Relaxed point defects in Cu2CdSiS4 (I-42m)

Each is one defect in a periodic cell, named by the atoms that it adds and removes. Nearby atoms may have rearranged, and its site needn't be the most stable one. Unless it was free, the lattice is the bulk crystal's, which may come from another functional.

One S vacancy (Cd6Cu12S23Si6, charge +2), relaxed in r2SCAN:
47
Lattice="2.7281 -8.1844 -5.1262 2.7281 8.1844 -5.1262 8.1844 -2.7281 5.1262" pbc="T T T"
Cu 5.459 -2.708 -7.653
S 6.615 -4.272 -6.464
S 4.222 4.25 -6.455
S 9.678 -1.294 -6.445
S 4.257 -1.191 -6.398
Si 5.432 -5.49 -5.163
Si 10.884 -0.057 -5.182
Si 5.427 5.452 -5.154
Cd 8.165 -2.838 -5.121
Si 4.953 -0.491 -4.552
S 6.639 -6.578 -3.764
S 4.29 -4.23 -3.842
S 9.763 -4.236 -3.754
S 12.097 -1.214 -3.825
S 6.783 -1.106 -3.783
S 9.689 1.136 -3.842
S 4.318 1.32 -3.765
S 6.574 4.22 -3.813
S 4.24 6.644 -3.811
Cu 2.459 -5.058 -2.984
Cu 5.847 -8.449 -2.944
Cu 5.472 -2.601 -2.695
Cu 2.842 -0.043 -2.703
Cu 8.214 -5.419 -2.561
Cu 8.173 5.395 -2.625
Cu 10.933 -2.707 -2.506
Cu 8.235 0.077 -2.448
Cu 5.505 2.766 -2.427
S 9.313 -7.081 -1.422
S 7.03 -3.836 -1.414
S 1.56 1.473 -1.367
S 3.937 -1.549 -1.31
S 9.418 -1.499 -1.32
S 6.987 1.535 -1.25
S 9.37 3.892 -1.345
Cd 10.789 -5.569 -0.089
Si 8.215 -2.69 -0.028
Cd 10.848 0.056 0.024
Si 8.198 2.744 0.041
Cd 5.434 0.009 0.071
Cd 5.802 -5.094 0.319
S 9.372 -3.947 1.286
S 6.995 -1.563 1.316
S 9.371 1.566 1.39
Cu 8.156 -5.484 2.511
Cu 8.218 -0.052 2.547
Cd 8.17 -2.74 5.071

One S vacancy (Cd6Cu12S23Si6, charge -2), loosely relaxed in r2SCAN:
47
Lattice="2.7281 -8.1844 -5.1262 2.7281 8.1844 -5.1262 8.1844 -2.7281 5.1262" pbc="T T T"
Cd 5.459 0.035 -10.164
Cu 5.474 -2.631 -7.651
S 6.707 -4.192 -6.487
S 9.7 -1.185 -6.454
S 4.359 -1.077 -6.384
S 4.254 4.235 -6.434
Cd 7.304 1.865 -6.243
Si 5.502 -5.376 -5.177
Si 10.856 0.06 -5.095
Si 5.487 5.392 -5.062
Cd 8.142 -2.645 -5.024
Si 5.623 0.13 -4.955
Cd 2.785 2.68 -5.025
S 6.799 -6.545 -3.939
S 4.317 -4.117 -3.938
S 9.582 1.244 -3.923
S 6.706 4.134 -3.913
S 9.758 -4.205 -3.776
S 12.118 -1.111 -3.769
S 4.332 6.697 -3.768
S 6.613 -1.291 -3.575
S 4.193 1.144 -3.613
Cu 5.689 -8.109 -2.745
Cu 2.778 -5.241 -2.742
Cu 8.243 -0.035 -2.566
Cu 10.836 2.637 -2.591
Cu 5.485 2.738 -2.575
Cu 8.119 5.402 -2.606
Cu 8.196 -5.351 -2.506
Cu 10.969 -2.687 -2.491
Cu 2.664 -0.065 -2.459
Cu 5.506 -2.871 -2.375
S 9.361 -6.992 -1.328
S 3.903 -1.589 -1.288
S 1.529 1.573 -1.284
S 7.06 1.567 -1.309
S 9.408 3.957 -1.301
S 9.398 -1.539 -1.249
S 6.943 -4.066 -1.113
Cd 10.893 -5.33 -0.129
Cd 5.516 -0.042 -0.08
Si 8.162 -2.785 0.015
Si 8.215 2.768 0.029
S 6.994 -1.543 1.35
S 9.354 -3.955 1.381
S 9.408 1.578 1.362
Cu 8.188 0.013 2.567

One S vacancy (Cd6Cu12S23Si6, charge +1, atomic moments summing to 0.7 μB), loosely relaxed in r2SCAN:
47
Lattice="2.7281 -8.1844 -5.1262 2.7281 8.1844 -5.1262 8.1844 -2.7281 5.1262" pbc="T T T"
Cu 5.454 -2.732 -7.645
S 6.624 -4.292 -6.465
S 4.319 -1.143 -6.477
S 9.707 -1.28 -6.442
S 4.217 4.264 -6.431
Si 5.43 -5.489 -5.16
Cd 8.13 -2.803 -5.113
Cd 2.702 2.728 -5.074
Si 5.44 5.456 -5.133
Si 4.756 -0.706 -4.401
S 6.795 -1.086 -3.855
S 6.649 -6.582 -3.771
S 4.291 -4.239 -3.843
S 9.762 -4.22 -3.785
S 12.091 -1.188 -3.821
S 9.693 1.14 -3.83
S 4.332 1.302 -3.795
S 6.575 4.217 -3.788
S 4.245 6.633 -3.79
Cu 2.448 -5.028 -2.973
Cu 5.864 -8.455 -2.948
Cu 5.479 -2.587 -2.713
Cu 2.815 -0.032 -2.692
Cu 8.223 -5.404 -2.577
Cu 10.934 -2.704 -2.505
Cu 8.203 0.04 -2.478
Cu 5.49 2.715 -2.444
S 9.334 -7.04 -1.408
S 7.014 -3.836 -1.411
S 1.54 1.477 -1.351
S 3.93 -1.549 -1.296
S 9.412 -1.5 -1.322
S 7.005 1.531 -1.268
S 9.381 3.898 -1.336
Cd 10.874 -5.481 -0.15
Si 8.169 -8.21 -0.055
Si 8.21 -2.691 -0.034
Cd 5.44 0.013 0.047
Si 8.199 2.737 0.036
Cd 10.898 5.447 -0.014
Cd 5.812 -5.083 0.349
S 9.353 -3.941 1.278
S 6.992 -1.554 1.31
S 9.379 1.549 1.365
Cu 8.161 -5.48 2.514
Cu 5.455 -2.786 2.504
Cu 8.208 -0.038 2.547

One S vacancy (Cd6Cu12S23Si6, charge -1, atomic moments summing to 0.6 μB), relaxed in r2SCAN:
47
Lattice="2.7281 -8.1844 -5.1262 2.7281 8.1844 -5.1262 8.1844 -2.7281 5.1262" pbc="T T T"
Cd 5.45 0.011 -10.206
Cu 5.483 -2.66 -7.652
S 6.698 -4.224 -6.464
S 9.731 -1.225 -6.437
S 4.344 -1.11 -6.395
S 4.215 4.277 -6.409
Cd 7.322 1.876 -6.078
Si 5.493 -5.404 -5.147
Si 10.876 0.051 -5.097
Si 5.498 5.414 -5.073
Cd 8.159 -2.684 -5.032
Si 5.564 0.098 -5.024
Cd 2.743 2.69 -5.04
S 9.589 1.257 -3.957
S 6.717 4.131 -3.944
S 6.752 -6.559 -3.848
S 4.32 -4.172 -3.842
S 9.761 -4.221 -3.768
S 12.121 -1.133 -3.765
S 4.321 6.689 -3.763
S 6.636 -1.218 -3.661
S 4.235 1.168 -3.672
Cu 5.725 -8.192 -2.729
Cu 2.681 -5.187 -2.716
Cu 8.25 0.013 -2.575
Cu 10.835 2.656 -2.63
Cu 5.505 2.752 -2.581
Cu 8.132 5.387 -2.633
Cu 8.216 -5.357 -2.491
Cu 10.96 -2.697 -2.494
Cu 2.693 -0.029 -2.489
Cu 5.53 -2.788 -2.424
S 9.379 -6.993 -1.32
S 3.915 -1.561 -1.301
S 9.388 -1.53 -1.28
S 1.536 1.566 -1.284
S 7.037 1.561 -1.298
S 9.399 3.938 -1.317
S 6.944 -4.022 -1.165
Cd 10.903 -5.378 -0.049
Si 8.16 -2.768 0
Cd 5.502 -0.023 -0.034
Si 8.213 2.76 0.027
S 7.001 -1.541 1.347
S 9.367 -3.926 1.368
S 9.401 1.574 1.369
Cu 8.19 0.006 2.569

One Cd vacancy (Cd5Cu12S24Si6, charge -2), relaxed in r2SCAN:
47
Lattice="2.7281 -8.1844 -5.1262 2.7281 8.1844 -5.1262 8.1844 -2.7281 5.1262" pbc="T T T"
Cu 5.504 -2.704 -7.784
S 6.652 -4.25 -6.475
S 4.265 -1.2 -6.475
S 9.714 -1.151 -6.47
S 6.647 1.186 -6.477
S 4.3 4.245 -6.463
Si 5.423 -5.487 -5.196
Cd 8.214 -2.726 -5.171
Si 5.453 0.001 -5.154
Si 10.95 -0.032 -5.082
Cd 8.17 2.72 -5.126
Si 5.421 5.492 -5.088
S 12.164 -1.256 -3.917
S 4.196 6.718 -3.939
S 6.639 -6.624 -3.813
S 4.282 -4.262 -3.825
S 9.716 -4.272 -3.815
S 6.657 -1.186 -3.823
S 4.254 1.178 -3.817
S 9.728 1.214 -3.799
S 6.661 4.27 -3.801
Cu 5.422 -8.225 -2.646
Cu 2.699 -5.491 -2.649
Cu 8.192 -5.469 -2.582
Cu 5.468 -2.738 -2.576
Cu 10.95 -2.69 -2.638
Cu 8.202 0.005 -2.565
Cu 5.462 2.72 -2.572
Cu 2.705 0.03 -2.505
Cu 10.872 2.746 -2.468
Cu 8.204 5.407 -2.48
S 9.369 -6.988 -1.319
S 7.007 -3.919 -1.324
S 3.936 -1.556 -1.328
S 9.39 -1.552 -1.325
S 6.984 1.519 -1.309
S 1.478 1.461 -1.222
S 9.446 3.989 -1.196
Cd 10.909 -5.458 -0.002
Si 8.19 -2.727 0.021
Cd 5.435 -0.012 0.026
Cd 10.91 0.037 -0.005
Si 8.228 2.762 -0.038
S 9.373 -3.927 1.345
S 6.988 -1.551 1.344
S 9.344 1.519 1.339
Cu 8.219 -0.045 2.632

One Cd vacancy (Cd5Cu12S24Si6, charge -1, atomic moments summing to 0.9 μB), relaxed in r2SCAN:
47
Lattice="2.7281 -8.1844 -5.1262 2.7281 8.1844 -5.1262 8.1844 -2.7281 5.1262" pbc="T T T"
Cu 5.511 -2.702 -7.776
Cu 8.147 -0.049 -7.766
S 6.644 -4.255 -6.475
S 4.265 -1.201 -6.475
S 9.714 -1.162 -6.478
S 6.648 1.192 -6.474
S 4.287 4.247 -6.468
Si 5.417 -5.487 -5.189
Cd 8.204 -2.729 -5.163
Si 5.453 -0.001 -5.15
Si 10.954 -0.031 -5.086
Cd 8.177 2.726 -5.126
Si 5.425 5.493 -5.096
S 12.166 -1.258 -3.919
S 4.196 6.713 -3.934
S 6.64 -6.631 -3.814
S 4.275 -4.261 -3.821
S 9.717 -4.269 -3.816
S 6.658 -1.186 -3.82
S 4.255 1.181 -3.813
S 9.731 1.212 -3.803
S 6.661 4.272 -3.8
Cu 2.69 -5.489 -2.638
Cu 8.2 -5.473 -2.579
Cu 5.465 -2.733 -2.571
Cu 10.959 -2.691 -2.636
Cu 8.206 0.009 -2.562
Cu 5.462 2.728 -2.565
Cu 2.692 0.038 -2.504
Cu 10.862 2.755 -2.461
Cu 8.216 5.403 -2.476
S 9.376 -6.991 -1.321
S 7.006 -3.923 -1.336
S 9.395 -1.553 -1.338
S 3.93 -1.548 -1.334
S 6.987 1.524 -1.319
S 1.464 1.454 -1.214
S 9.456 4 -1.181
Cd 10.911 -5.452 -0.001
Si 8.195 -2.728 0.005
Cd 5.441 -0.007 0.015
Cd 10.906 0.024 -0.004
Si 8.224 2.759 -0.036
S 9.368 -3.928 1.34
S 6.99 -1.553 1.332
S 9.351 1.517 1.339
Cu 8.222 -0.05 2.631

One Si vacancy (Cd6Cu12S24Si5, charge -4), loosely relaxed in r2SCAN:
47
Lattice="2.7281 -8.1844 -5.1262 2.7281 8.1844 -5.1262 8.1844 -2.7281 5.1262" pbc="T T T"
Cd 5.45 0.011 -10.007
Cu 5.342 -2.723 -7.68
S 6.612 1.144 -6.551
S 9.721 -1.181 -6.467
S 4.3 -1.126 -6.533
S 6.629 -4.217 -6.44
S 4.249 4.236 -6.431
Cd 2.859 -2.561 -5.294
Cd 8.024 2.583 -5.286
Si 5.446 -5.399 -5.132
Si 5.465 5.418 -5.118
Cd 8.022 -2.556 -5.002
Cd 2.881 2.586 -4.942
S 6.707 -6.654 -3.915
S 9.657 -4.252 -3.899
S 4.268 -4.205 -3.827
S 12.022 -1.141 -3.759
S 9.697 1.218 -3.812
S 6.668 4.237 -3.793
S 4.312 6.591 -3.758
S 6.615 -1.126 -3.722
S 4.293 1.131 -3.692
Cu 5.468 -8.086 -2.583
Cu 2.804 -5.465 -2.571
Cu 8.186 -5.463 -2.593
Cu 10.881 -2.832 -2.555
Cu 5.595 -2.733 -2.577
Cu 8.223 -0.114 -2.576
Cu 5.371 2.712 -2.56
Cu 10.914 2.72 -2.553
Cu 2.716 0.083 -2.534
S 3.894 -1.605 -1.358
S 7.067 1.579 -1.403
S 9.382 -6.964 -1.304
S 9.424 -1.555 -1.253
S 9.427 3.966 -1.27
S 7.012 -3.988 -1.247
S 1.455 1.535 -1.23
Cd 5.476 0.005 -0.228
Si 8.156 -8.158 -0.005
Si 8.215 -2.75 0.016
Si 8.18 2.735 -0.011
S 6.966 -1.514 1.274
S 9.356 1.493 1.261
S 9.384 -3.925 1.364
Cu 5.473 -2.728 2.56
Cu 8.165 -0.002 2.565

One Si vacancy (Cd6Cu12S24Si5, charge -3, atomic moments summing to 0.8 μB), loosely relaxed in r2SCAN:
47
Lattice="2.7281 -8.1844 -5.1262 2.7281 8.1844 -5.1262 8.1844 -2.7281 5.1262" pbc="T T T"
Cd 5.455 0.018 -10.043
Cu 5.328 -2.715 -7.674
S 6.629 -4.21 -6.457
S 9.713 -1.174 -6.472
S 4.293 -1.136 -6.502
S 6.611 1.128 -6.516
S 4.257 4.229 -6.436
Cd 2.83 -2.594 -5.303
Cd 8.04 2.593 -5.288
Si 5.452 -5.411 -5.14
Si 10.888 0.019 -5.127
Si 5.455 5.415 -5.106
Cd 8.021 -2.539 -5.036
Cd 2.892 2.573 -4.983
S 6.704 -6.649 -3.908
S 9.659 -4.239 -3.893
S 4.265 -4.217 -3.841
S 12.04 -1.143 -3.756
S 9.702 1.219 -3.811
S 6.667 4.237 -3.789
S 4.296 6.597 -3.76
S 6.601 -1.127 -3.689
S 4.308 1.13 -3.664
Cu 5.454 -8.077 -2.585
Cu 2.83 -5.479 -2.551
Cu 8.191 -5.458 -2.593
Cu 5.565 -2.735 -2.578
Cu 8.207 -0.103 -2.573
Cu 10.9 -2.834 -2.547
Cu 2.728 0.072 -2.532
Cu 5.372 2.713 -2.544
Cu 10.923 2.721 -2.548
S 7.064 1.583 -1.373
S 9.372 -6.976 -1.317
S 7.005 -3.97 -1.275
S 3.888 -1.604 -1.34
S 9.421 -1.551 -1.283
S 1.472 1.534 -1.261
S 9.428 3.968 -1.281
Cd 5.471 0.002 -0.191
Si 8.205 -2.745 0.009
Si 8.194 2.75 -0.003
S 9.382 -3.924 1.344
S 6.97 -1.515 1.277
S 9.371 1.489 1.256
Cu 5.471 -2.724 2.563
Cu 8.167 0.004 2.561

One interstitial S atom (Cd6Cu12S25Si6, charge -2), loosely relaxed in r2SCAN:
49
Lattice="2.7281 -8.1844 -5.1262 2.7281 8.1844 -5.1262 8.1844 -2.7281 5.1262" pbc="T T T"
Cu 5.788 -2.45 -7.587
Cu 5.462 2.701 -7.593
S 4.326 -1.126 -6.471
S 6.671 -4.193 -6.362
S 9.764 -1.187 -6.424
S 4.237 4.286 -6.434
S 6.724 1.273 -6.296
Cd 2.802 -2.744 -5.221
Si 5.421 -5.421 -5.117
Si 5.475 0.018 -5.097
Cd 8.304 -2.716 -5.041
Cd 8.18 2.787 -4.692
S 6.624 -6.63 -3.879
S 4.133 1.149 -3.876
S 4.369 6.929 -3.858
S 4.208 -4.283 -3.79
S 9.769 -4.325 -3.816
S 6.596 -1.267 -3.796
S 12.168 -1.231 -3.767
S 6.369 4.336 -3.785
S 9.787 1.035 -3.733
Cu 8.179 -5.47 -2.634
Cu 10.881 -2.746 -2.572
Cu 2.632 -0.023 -2.565
Cu 10.872 2.712 -2.558
Cu 5.482 -2.846 -2.52
Cu 5.167 2.627 -2.516
Cu 7.988 5.205 -2.467
Cu 5.545 -8.055 -2.433
Cu 8.055 -0.141 -2.434
S 7.214 1.916 -2.059
S 3.909 -1.565 -1.423
S 1.515 1.626 -1.395
S 9.371 -6.985 -1.309
S 6.923 -4.127 -1.297
S 9.294 -1.677 -1.288
S 9.389 3.873 -1.252
Cd 5.294 0.361 -0.603
Si 8.267 -8.199 0.033
Si 2.657 -2.61 -0.03
Cd 10.747 0.012 -0.032
Si 8.152 2.47 -0.027
Si 8.082 -2.926 0.067
S 7.365 0.59 0.622
S 9.437 -4.079 1.279
S 6.864 -2.036 1.423
S 9.849 1.861 1.376
Cu 8.509 0.469 2.602
Cd 8.146 -2.695 4.992

One interstitial S atom (Cd6Cu12S25Si6, charge -1, atomic moments summing to 0.8 μB), loosely relaxed in r2SCAN:
49
Lattice="2.7281 -8.1844 -5.1262 2.7281 8.1844 -5.1262 8.1844 -2.7281 5.1262" pbc="T T T"
Cu 5.684 -2.548 -7.648
Cu 5.46 2.707 -7.621
S 4.318 -1.144 -6.485
S 9.751 -1.198 -6.415
S 6.707 1.236 -6.364
S 4.275 4.296 -6.432
S 6.649 -4.182 -6.35
Si 5.415 -5.388 -5.065
Si 5.473 0.009 -5.12
Cd 8.295 -2.733 -5.026
Cd 8.172 2.752 -4.876
S 4.154 1.169 -3.893
S 6.617 -6.578 -3.8
S 9.763 -4.341 -3.787
S 4.202 -4.235 -3.767
S 6.62 -1.231 -3.804
S 12.133 -1.212 -3.761
S 9.793 1.13 -3.757
S 6.491 4.333 -3.802
S 4.341 6.839 -3.837
Cu 10.873 -2.74 -2.552
Cu 8.139 -0.063 -2.559
Cu 5.153 2.754 -2.615
Cu 5.535 -8.118 -2.479
Cu 8.192 -5.438 -2.534
Cu 5.508 -2.796 -2.534
Cu 2.703 -0.014 -2.54
Cu 10.913 2.746 -2.525
Cu 8.062 5.243 -2.431
S 7.124 1.908 -1.982
S 3.957 -1.554 -1.383
S 9.396 -7.032 -1.338
S 9.318 -1.605 -1.289
S 1.549 1.58 -1.316
S 6.965 -3.999 -1.236
S 9.382 3.813 -1.203
Cd 5.097 0.588 -0.702
Cd 10.972 -5.481 -0.118
Cd 10.818 0.046 -0.063
Si 8.242 -8.19 0.026
Si 2.706 -2.62 -0.023
Si 8.103 2.443 0.014
Si 8.19 -2.843 0.116
S 7.249 0.522 0.493
S 9.496 -4.063 1.297
S 9.696 1.691 1.451
S 7.083 -1.975 1.658
Cu 8.282 -0.004 2.394
Cd 8.126 -2.726 5.051

One interstitial Cu atom (Cd6Cu13S24Si6, charge +1), loosely relaxed in r2SCAN:
49
Lattice="2.7281 -8.1844 -5.1262 2.7281 8.1844 -5.1262 8.1844 -2.7281 5.1262" pbc="T T T"
Cu 5.512 -2.705 -7.659
Cu 8.174 0.008 -7.688
S 6.664 -4.274 -6.458
S 6.638 1.188 -6.456
S 4.278 4.279 -6.48
S 4.265 -1.206 -6.44
S 9.705 -1.167 -6.449
Cd 2.743 -8.151 -5.116
Si 5.45 -5.443 -5.132
Cd 8.16 -2.695 -5.138
Si 5.47 -0.01 -5.128
Cd 2.849 2.741 -5.121
Cd 8.169 2.704 -5.131
Si 5.451 5.456 -5.121
S 6.628 -6.627 -3.786
S 4.258 -4.261 -3.813
S 9.706 -4.214 -3.79
S 6.642 -1.195 -3.778
S 12.114 -1.17 -3.799
S 4.261 1.152 -3.791
S 9.719 1.194 -3.8
S 6.649 4.256 -3.809
S 4.267 6.663 -3.812
Cu 2.745 -5.456 -2.57
Cu 8.203 -5.468 -2.582
Cu 5.462 -2.756 -2.575
Cu 10.981 -2.73 -2.589
Cu 2.726 -0.031 -2.57
Cu 8.188 -0.004 -2.575
Cu 5.421 2.731 -2.621
Cu 10.902 2.721 -2.564
Cu 8.115 5.449 -2.52
S 3.917 -1.573 -1.35
S 9.378 -7.001 -1.347
S 6.988 -3.956 -1.345
S 9.39 -1.586 -1.307
S 1.558 1.528 -1.344
S 6.983 1.586 -1.313
S 9.395 3.961 -1.342
Si 8.189 -8.176 -0.001
Cd 10.908 -5.48 -0.012
Si 8.176 -2.815 0.004
Cd 5.317 0.005 0.005
Cu 8.191 -0.002 0.003
Si 8.184 2.834 0
S 9.382 -3.956 1.332
S 6.968 -1.58 1.315
S 9.383 1.604 1.326
Cu 8.214 -0.012 2.565

One interstitial Cd atom (Cd7Cu12S24Si6, charge +2), loosely relaxed in r2SCAN:
49
Lattice="2.7281 -8.1844 -5.1262 2.7281 8.1844 -5.1262 8.1844 -2.7281 5.1262" pbc="T T T"
Cu 5.498 -2.708 -7.686
Cu 8.152 -0.036 -7.705
S 6.699 -4.232 -6.47
S 4.313 -1.157 -6.489
S 9.728 -1.177 -6.461
S 6.665 1.2 -6.494
S 4.149 4.147 -6.539
Si 5.349 5.316 -5.267
Cd 2.793 -8.108 -5.109
Si 5.531 -5.414 -5.147
Cd 8.141 -2.674 -5.102
Cd 2.868 -2.65 -5.097
Si 5.488 0.026 -5.141
Si 10.914 0.01 -5.111
S 9.83 -4.146 -3.896
S 6.612 4.231 -3.888
S 4.277 6.602 -3.882
S 4.293 -4.297 -3.823
S 12.108 -1.187 -3.821
S 6.66 -1.143 -3.781
S 4.318 1.217 -3.809
S 9.715 1.206 -3.833
S 6.709 -6.569 -3.721
Cu 2.822 -0.041 -2.661
Cu 2.738 -5.475 -2.609
Cu 5.523 -2.758 -2.636
Cu 8.192 0.052 -2.562
Cu 5.483 2.742 -2.553
Cu 8.096 5.459 -2.64
Cu 8.34 -5.314 -2.548
Cu 10.949 -2.68 -2.532
S 3.849 -1.699 -1.469
S 9.526 4.089 -1.484
S 9.38 -1.5 -1.364
S 7.103 1.672 -1.37
S 9.453 -6.958 -1.261
S 7.021 -3.907 -1.349
S 1.716 1.471 -1.325
Si 8.368 2.94 -0.174
Cd 5.467 -5.463 -0.056
Si 8.251 -2.731 -0.066
Cd 10.882 -0.053 0.056
Cd 4.528 -0.78 0.691
Cd 6.751 1.01 1.033
S 9.423 1.678 1.235
S 9.416 -3.901 1.275
S 7.024 -1.567 1.328
Cu 8.222 -5.446 2.455
Cu 8.115 -0.3 2.933

One interstitial Cd atom (Cd7Cu12S24Si6, charge +1, atomic moments summing to 0.6 μB), relaxed in r2SCAN:
49
Lattice="2.7281 -8.1844 -5.1262 2.7281 8.1844 -5.1262 8.1844 -2.7281 5.1262" pbc="T T T"
Cu 5.504 -2.71 -7.667
Cu 8.104 -0.036 -7.618
S 4.329 -1.146 -6.479
S 4.137 4.124 -6.504
S 6.692 -4.219 -6.431
S 9.734 -1.197 -6.439
S 6.641 1.225 -6.439
Si 5.344 5.311 -5.253
Cd 2.809 -2.677 -5.185
Cd 2.838 -8.073 -5.129
Si 5.452 -5.36 -5.111
Cd 8.166 -2.683 -5.069
Si 5.476 0.026 -5.1
Cd 2.7 2.627 -5.063
S 9.831 -4.206 -3.883
S 9.744 1.199 -3.851
S 6.62 4.245 -3.866
S 4.27 6.604 -3.869
S 4.226 -4.197 -3.822
S 6.659 -1.153 -3.761
S 12.132 -1.18 -3.834
S 6.513 -6.466 -3.651
S 4.305 1.195 -3.747
Cu 2.749 -5.457 -2.607
Cu 8.309 -5.396 -2.611
Cu 5.512 -2.745 -2.574
Cu 10.978 -2.71 -2.578
Cu 2.765 -0.018 -2.572
Cu 8.245 -0.004 -2.578
Cu 5.461 2.756 -2.535
S 7.198 1.715 -1.474
S 7.055 -3.917 -1.355
S 3.818 -1.697 -1.44
S 9.419 -1.552 -1.37
S 9.564 4.071 -1.42
S 9.445 -6.985 -1.342
S 1.642 1.577 -1.35
Si 8.377 2.898 -0.138
Si 8.23 -8.161 -0.019
Cd 5.498 -5.436 -0.049
Si 8.291 -2.778 -0.032
Cd 4.453 -0.809 0.803
Cd 6.483 0.892 0.766
S 9.479 -3.963 1.28
S 9.447 1.631 1.267
S 7.174 -1.653 1.37
Cu 8.23 -5.459 2.471
Cu 5.443 -2.727 2.498
Cu 8.316 0.033 2.56

One interstitial Si atom (Cd6Cu12S24Si7, charge +4), relaxed in r2SCAN:
49
Lattice="2.7281 -8.1844 -5.1262 2.7281 8.1844 -5.1262 8.1844 -2.7281 5.1262" pbc="T T T"
Cu 8.108 0.029 -7.728
Cu 5.767 -2.599 -7.449
S 4.243 4.365 -6.562
S 9.689 -1.099 -6.514
S 6.583 1.176 -6.465
S 6.733 -4.317 -6.435
S 4.275 -1.278 -6.419
Cd 3.344 2.555 -5.258
Cd 8.233 -2.689 -5.195
Cd 2.735 -8.094 -5.108
Si 5.427 -5.39 -5.11
Si 5.525 -0.088 -5.122
Si 5.429 5.451 -5.146
S 6.633 4.214 -3.856
S 4.253 6.67 -3.851
S 4.236 -4.229 -3.798
S 9.725 -4.215 -3.756
S 6.699 -1.276 -3.79
S 12.115 -1.11 -3.795
S 9.705 1.229 -3.837
S 6.563 -6.506 -3.672
S 4.307 0.968 -3.695
Cu 11.31 -2.925 -2.855
Cu 5.194 2.818 -2.88
Cu 8.197 0.003 -2.729
Cu 5.48 -2.77 -2.592
Cu 10.833 2.753 -2.608
Cu 2.735 -5.418 -2.536
Cu 8.218 -5.425 -2.546
Cu 2.692 -0.065 -2.469
Cu 7.814 5.266 -2.28
S 6.997 -3.917 -1.35
S 3.922 -1.636 -1.385
S 9.376 3.981 -1.356
S 9.366 -6.951 -1.333
S 1.575 1.548 -1.33
S 9.356 -1.371 -1.146
S 7.015 1.401 -1.135
Cd 5.431 -5.504 -0.082
Si 8.174 -8.163 -0.022
Cd 10.873 -5.467 0.041
Si 8.167 -2.876 0.021
Si 8.206 0.03 0.025
Si 8.198 2.907 0.014
Cd 4.89 -0.002 0.102
S 7.009 -1.355 1.175
S 9.401 1.426 1.153
S 9.35 -3.908 1.385
Cu 8.201 0.029 2.732

One interstitial Si atom (Cd6Cu12S24Si7, charge +3, atomic moments summing to 0.7 μB), relaxed in r2SCAN:
49
Lattice="2.7281 -8.1844 -5.1262 2.7281 8.1844 -5.1262 8.1844 -2.7281 5.1262" pbc="T T T"
Cu 8.142 0.016 -7.706
Cu 5.563 -2.657 -7.62
S 6.675 -4.262 -6.458
S 9.706 -1.152 -6.499
S 6.61 1.174 -6.46
S 4.278 4.285 -6.516
S 4.263 -1.223 -6.411
Cd 8.185 -2.677 -5.174
Cd 8.162 2.673 -5.161
Cd 2.762 -8.105 -5.119
Si 5.421 -5.405 -5.144
Si 5.508 -0.045 -5.106
Cd 3.14 2.708 -5.054
Si 5.447 5.442 -5.14
S 6.574 -6.561 -3.75
S 4.244 -4.249 -3.808
S 9.699 -4.191 -3.763
S 6.694 -1.216 -3.754
S 12.102 -1.165 -3.805
S 9.696 1.174 -3.804
S 6.654 4.24 -3.825
S 4.268 6.665 -3.842
S 4.314 1.054 -3.691
Cu 2.74 -5.464 -2.583
Cu 8.211 -5.475 -2.581
Cu 5.481 -2.766 -2.597
Cu 11.039 -2.757 -2.612
Cu 10.871 2.685 -2.571
Cu 5.391 2.757 -2.642
Cu 2.685 -0.045 -2.512
Cu 8.205 -0.009 -2.497
Cu 8.089 5.436 -2.519
S 9.374 -7 -1.352
S 6.986 -3.972 -1.367
S 3.905 -1.625 -1.397
S 1.537 1.576 -1.386
S 9.413 3.991 -1.371
S 9.466 -1.579 -1.217
S 6.944 1.595 -1.215
Si 8.174 -8.188 -0.015
Cd 10.889 -5.488 0.001
Si 8.179 -2.923 -0.001
Cd 5.044 0.007 0.014
Si 8.205 0.012 0.004
Si 8.2 2.956 0.007
S 6.917 -1.562 1.218
S 9.451 1.627 1.256
S 9.362 -3.969 1.375
Cu 8.172 0.021 2.499

S in place of one Cu atom (Cd6Cu11S25Si6, charge +1), loosely relaxed in r2SCAN:
48
Lattice="2.7281 -8.1844 -5.1262 2.7281 8.1844 -5.1262 8.1844 -2.7281 5.1262" pbc="T T T"
Cu 5.466 -2.76 -7.703
S 6.663 -4.281 -6.485
S 4.263 -1.229 -6.473
S 9.694 -1.247 -6.503
S 4.244 4.352 -6.425
S 6.807 0.983 -6.338
Si 5.45 -5.451 -5.173
Cd 8.201 -2.758 -5.126
Si 5.452 -0.092 -5.104
Si 10.874 -0.068 -5.149
Cd 8.15 2.762 -5.06
S 4.378 -4.001 -3.959
S 4.174 6.684 -3.851
S 6.573 -6.628 -3.791
S 9.708 -4.327 -3.809
S 6.691 -1.207 -3.777
S 11.985 -1.248 -3.822
S 4.273 1.169 -3.831
S 9.717 1.173 -3.827
S 6.602 4.3 -3.762
Cu 5.475 -8.277 -2.633
Cu 8.155 -5.491 -2.579
Cu 10.876 -2.799 -2.571
Cu 2.738 0.005 -2.563
Cu 8.214 0 -2.571
Cu 5.465 2.695 -2.583
Cu 5.562 -2.676 -2.511
S 3.098 -4.969 -2.078
S 9.328 -7.058 -1.378
S 9.347 -1.592 -1.357
S 6.987 -3.968 -1.306
S 3.95 -1.5 -1.314
S 1.522 1.541 -1.344
S 6.995 1.511 -1.346
S 9.391 3.88 -1.34
Cd 10.758 -5.421 -0.135
Cd 10.818 -10.828 -0.023
Si 8.159 -2.743 0.002
Cd 10.822 -0.12 0.027
Cd 5.456 0.055 0.043
Si 8.183 2.7 -0.017
Si 2.77 -2.615 0.062
S 9.371 -3.911 1.343
S 6.972 -1.549 1.311
S 9.389 1.509 1.306
Cu 8.161 -5.483 2.516
Cu 8.177 -0.016 2.53
Cu 5.495 -2.764 2.562
